Relaxed surfaces of Zr3AlZn2N (Fd-3m)

Miller indices refer to the conventional cell with roughly a = 12.1 Å. A slab's termination, or an adsorbate's site, needn't be the most stable one. Unless it was free, the lattice is the bulk crystal's, which may come from another functional.

A (111) slab (8 Al, 8 N, 16 Zn and 24 Zr atoms, net moment 4 μB), relaxed in r2SCAN with the first 21 atoms held:
56
Lattice="8.5934 0 0 -4.2967 7.4421 0 0 0 27.3942" pbc="T T F"
Zr 4.86 0.325 12.043
Zr 8.03 0.325 12.043
Zr 6.445 3.071 12.043
N 0 2.481 12.46
N 4.297 2.481 12.46
Al -2.148 6.202 12.46
N 2.148 6.202 12.46
Zr 2.148 1.891 12.878
Zr 0.563 4.636 12.878
Zr 3.734 4.636 12.878
Zn -2.148 4.575 14.516
Zn -3.557 7.015 14.516
Zn -0.739 7.015 14.516
Zr -0.563 2.156 14.632
Zr 4.86 2.156 14.632
Zr 2.148 6.852 14.632
Zn 2.148 3.721 15.12
Al 2.148 1.24 15.969
N 6.445 1.24 15.969
Al 0 4.961 15.969
Al 4.297 4.961 15.969
Zn -0.773 2.034 7.547
Zn 5.07 2.034 7.547
Zn 2.148 7.094 7.547
Zr 2.148 1.788 7.727
Zr 0.474 4.688 7.727
Zr 3.822 4.688 7.727
Zn -2.148 6.202 8.207
N 2.148 3.721 8.806
Al -2.148 3.733 9.012
Al -4.286 7.436 9.012
Al -0.01 7.436 9.012
Zn 6.445 1.24 9.849
Zr 0.557 2.802 10.223
Zr 3.74 2.802 10.223
Zr 2.148 5.558 10.223
Zn 2.148 0.415 10.438
Zn -0.715 5.374 10.438
Zn 5.012 5.374 10.438
Zn -2.148 6.202 16.846
Zr 4.848 0.318 17.285
Zr 8.042 0.318 17.285
Zr 6.445 3.085 17.285
Zn 0.767 2.923 17.492
Zn 3.53 2.923 17.492
Zn 2.148 5.317 17.492
Zr 2.148 0.587 19.022
Zr -0.565 5.288 19.022
Zr 4.862 5.288 19.022
N -2.148 3.736 19.515
N -4.284 7.435 19.515
N -0.013 7.435 19.515
Zr -0.595 2.137 19.837
Zr 4.891 2.137 19.837
Al 2.148 3.721 19.766
Zr 2.148 6.888 19.837

A (110) slab (12 Al, 12 N, 24 Zn and 36 Zr atoms, net moment 6 μB), relaxed in r2SCAN with the first 28 atoms held:
84
Lattice="8.5934 0 0 0 12.1529 0 0 0 26.4812" pbc="T T F"
Al 0 0 11.797
Al 4.297 0 11.797
Zr 6.445 2.315 11.797
Zn 0.739 2.515 11.797
Zn 3.557 2.515 11.797
Zr 2.148 5.354 11.797
N 0 6.076 11.797
N 4.297 6.076 11.797
Zr 6.445 6.799 11.797
Zn 5.036 9.638 11.797
Zn 7.854 9.638 11.797
Zr 2.148 9.837 11.797
Zn 2.148 0.523 13.206
Zn 6.445 11.63 13.206
Zr 4.86 4.557 13.382
Zr 8.03 4.557 13.382
Zr 0.563 7.596 13.382
Zr 3.734 7.596 13.382
Al 2.148 3.038 13.945
N 6.445 3.038 13.945
N 2.148 9.115 13.945
Al 6.445 9.115 13.945
Zr 4.86 1.519 14.508
Zr 8.03 1.519 14.508
Zr 0.563 10.634 14.508
Zr 3.734 10.634 14.508
Zn 2.148 5.554 14.685
Zn 6.445 6.599 14.685
Zr 2.148 0.704 7.498
Zn 0.773 3.592 7.509
Zn 3.524 3.592 7.509
Zn 5.07 8.561 7.509
Zn 7.821 8.561 7.509
Zr 6.445 11.449 7.498
Zr 6.445 3.846 7.591
Al 0 6.076 7.64
Al 4.297 6.076 7.64
Zr 2.148 8.307 7.591
N 0 0 7.68
N 4.297 0 7.68
Zn 2.148 5.57 8.92
Zn 6.445 6.583 8.92
Zr 4.852 1.546 9.012
Zr 8.038 1.546 9.012
Zr 0.555 10.607 9.012
Zr 3.741 10.607 9.012
Al 2.148 3.011 9.633
N 6.445 3.087 9.631
N 2.148 9.065 9.631
Al 6.445 9.142 9.633
Zr 4.851 4.568 10.223
Zr 8.039 4.568 10.223
Zr 0.555 7.585 10.223
Zr 3.742 7.585 10.223
Zn 2.148 0.495 10.37
Zn 6.445 11.658 10.37
Al 0 6.076 16.047
Al 4.297 6.076 16.047
N 0 0 16.129
N 4.297 0 16.129
Zr 2.148 0.688 16.136
Zn 0.741 3.549 16.09
Zn 3.556 3.549 16.09
Zr 6.445 3.842 16.091
Zr 2.148 8.311 16.091
Zn 5.037 8.604 16.09
Zn 7.853 8.604 16.09
Zr 6.445 11.465 16.136
Zn 2.148 5.529 17.559
Zn 6.445 6.624 17.559
Zr 4.887 1.567 17.719
Zr 8.003 1.567 17.719
Zr 0.59 10.586 17.719
Zr 3.707 10.586 17.719
Al 2.148 2.978 18.271
N 6.445 3.136 18.328
N 2.148 9.017 18.328
Al 6.445 9.175 18.271
Zr 4.742 4.551 18.596
Zr 8.148 4.551 18.596
Zr 0.445 7.602 18.596
Zr 3.852 7.602 18.596
Zn 2.148 0.559 18.875
Zn 6.445 11.593 18.875

A (100) slab (8 Al, 8 N, 16 Zn and 24 Zr atoms, net moment 1.3 μB), relaxed in r2SCAN with the first 21 atoms held:
56
Lattice="8.5934 0 0 0 8.5934 0 0 0 26.3566" pbc="T T F"
N 0 0 11.261
N 4.297 0 11.261
Al 0 4.297 11.261
Al 4.297 4.297 11.261
Zn 6.445 2.888 11.784
Zn 6.445 5.706 11.784
Zr 6.445 0 11.984
Zr 0.563 1.585 12.78
Zr 3.734 1.585 12.78
Zr 0.563 7.008 12.78
Zr 3.734 7.008 12.78
Zr 2.148 4.297 13.576
Zn 5.036 4.297 13.776
Zn 7.854 4.297 13.776
N 2.148 2.148 14.299
Al 6.445 2.148 14.299
N 2.148 6.445 14.299
Al 6.445 6.445 14.299
Zn 5.036 0 14.822
Zn 7.854 0 14.822
Zr 2.148 0 15.022
Zr 6.445 0 7.67
Zn 0.849 0 7.818
Zn 3.448 0 7.818
Al 2.148 2.129 8.326
Al 2.148 6.464 8.326
N 6.445 2.072 8.393
N 6.445 6.521 8.393
Zn 0.782 4.297 8.8
Zn 3.514 4.297 8.8
Zr 6.445 4.297 8.897
Zr 4.796 1.641 9.682
Zr 8.094 1.641 9.682
Zr 4.796 6.952 9.682
Zr 8.094 6.952 9.682
Zr 2.148 0 10.617
Zn 2.148 2.884 10.797
Zn 2.148 5.709 10.797
Zr 0.557 2.686 15.854
Zr 3.74 2.686 15.854
Zr 0.557 5.908 15.854
Zr 3.74 5.908 15.854
Zr 6.445 4.297 16.528
Zn 6.445 1.382 16.844
Zn 6.445 7.211 16.844
Al 0.089 0 17.326
Al 4.207 0 17.326
N 4.343 4.297 17.305
N 8.547 4.297 17.305
Zn 2.148 1.431 17.984
Zr 2.148 4.297 17.998
Zn 2.148 7.162 17.984
Zr 4.848 2.778 18.792
Zr 8.042 2.778 18.792
Zr 4.848 5.816 18.792
Zr 8.042 5.816 18.792

A (211) slab (20 Al, 20 N, 40 Zn and 60 Zr atoms, net moment 7.3 μB), relaxed in r2SCAN with the first 52 atoms held:
140
Lattice="8.5934 0 0 0 21.0494 0 0 0 27.4035" pbc="T T F"
Zr 4.86 1.337 11.546
Zr 8.03 1.337 11.546
Zr 4.86 17.124 11.546
Zr 8.03 17.124 11.546
Zn 5.036 8.469 11.648
Zn 7.854 8.469 11.648
Zn 2.148 15.485 11.608
Zr 2.148 3.091 11.811
Zr 2.148 8.353 11.811
Al 2.148 0 12.461
N 6.445 0 12.461
Zn 6.445 6.168 12.461
N 2.148 10.525 12.461
Al 6.445 10.525 12.461
Zn 6.445 14.881 12.461
Zr 2.148 12.696 13.112
Zr 2.148 17.958 13.112
Zn 2.148 5.564 13.315
Zn 5.036 12.581 13.275
Zn 7.854 12.581 13.275
Zr 4.86 3.926 13.377
Zr 8.03 3.926 13.377
Zr 4.86 19.713 13.377
Zr 8.03 19.713 13.377
Al 0 7.016 13.702
Al 4.297 7.016 13.702
N 0 17.541 13.702
N 4.297 17.541 13.702
Zr 0.563 10.107 14.027
Zr 3.734 10.107 14.027
Zr 0.563 15.37 14.027
Zr 3.734 15.37 14.027
Zn 0.739 1.452 14.129
Zn 3.557 1.452 14.129
Zn 6.445 8.469 14.088
Zr 6.445 1.337 14.292
Zr 6.445 17.124 14.292
Al 2.148 3.508 14.942
N 6.445 3.508 14.942
Zn 2.148 7.865 14.942
N 2.148 14.033 14.942
Al 6.445 14.033 14.942
Zn 2.148 20.201 14.942
Zr 6.445 5.68 15.592
Zr 6.445 10.942 15.592
Zn 0.739 5.564 15.756
Zn 3.557 5.564 15.756
Zn 6.445 19.597 15.796
Zr 0.563 12.696 15.857
Zr 3.734 12.696 15.857
Zr 0.563 17.958 15.857
Zr 3.734 17.958 15.857
Al 2.148 13.641 7.557
Zn 6.445 20.163 7.698
N 6.445 13.736 7.909
Zr 2.148 10.872 8.229
Zr 2.148 5.633 8.269
Zn 5.057 5.602 8.412
Zn 7.833 5.602 8.412
Zr 4.791 12.689 8.468
Zr 8.099 12.689 8.468
Zr 4.789 18.058 8.544
Zr 8.101 18.058 8.544
Zn 2.148 19.631 8.497
N 4.33 10.483 8.699
N 8.56 10.483 8.699
Al 4.33 21.037 8.819
Al 8.56 21.037 8.819
Zn 6.445 1.45 9.138
Zr 0.507 3.107 9.072
Zr 3.789 3.107 9.072
Zr 0.565 8.347 9.066
Zr 3.732 8.347 9.066
Zn 0.775 15.408 9.096
Zn 3.522 15.408 9.096
Zr 6.445 15.33 9.216
Zr 6.445 10.131 9.393
Al 6.445 7.133 9.918
N 6.445 17.543 9.917
Zn 2.148 0.882 9.958
N 2.148 7.016 9.994
Al 2.148 17.505 10.032
Zn 2.148 13.14 10.066
Zr 6.445 3.914 10.636
Zr 6.445 19.688 10.671
Zn 0.722 19.59 10.843
Zn 3.575 19.59 10.843
Zr 0.533 5.71 10.919
Zr 3.764 5.71 10.919
Zr 0.541 10.937 10.928
Zr 3.756 10.937 10.928
Zn 6.445 12.541 10.873
N 0.019 3.51 11.197
N 4.278 3.51 11.197
Al 4.299 14.029 11.23
Al 8.591 14.029 11.23
Al 4.324 0.028 16.165
Al 8.566 0.028 16.165
N 4.309 10.529 16.223
N 8.581 10.529 16.223
Zr 4.845 3.045 16.477
Zr 8.045 3.045 16.477
Zr 4.852 8.325 16.54
Zr 8.038 8.325 16.54
Zn 2.148 1.445 16.58
Zn 5.026 15.5 16.556
Zn 7.865 15.5 16.556
Zr 2.148 10.1 16.714
Zr 2.148 15.385 16.757
Zn 6.445 13.19 17.409
Al 6.445 17.586 17.392
Al 2.148 6.928 17.482
N 6.445 6.979 17.461
N 2.148 17.557 17.481
Zn 6.445 0.805 17.594
Zr 2.148 3.894 17.993
Zr 2.148 19.773 17.964
Zr 4.831 5.673 18.328
Zr 8.059 5.673 18.328
Zn 2.148 12.564 18.349
Zn 5.017 19.662 18.26
Zn 7.873 19.662 18.26
Zr 4.856 10.943 18.426
Zr 8.034 10.943 18.426
Al 0.035 14.065 18.575
Al 4.262 14.065 18.575
N 0.051 3.522 18.679
N 4.245 3.522 18.679
Zr 0.499 1.4 18.871
Zr 3.797 1.4 18.871
Zn 6.445 15.462 18.91
Zr 0.484 17.043 18.856
Zr 3.813 17.043 18.856
Zr 6.445 3.271 19.105
Zn 0.737 8.368 19.057
Zn 3.56 8.368 19.057
Zr 6.445 8.367 19.251
Al 2.148 10.398 19.62
N 6.445 10.355 19.588
Zn 2.148 14.964 19.714
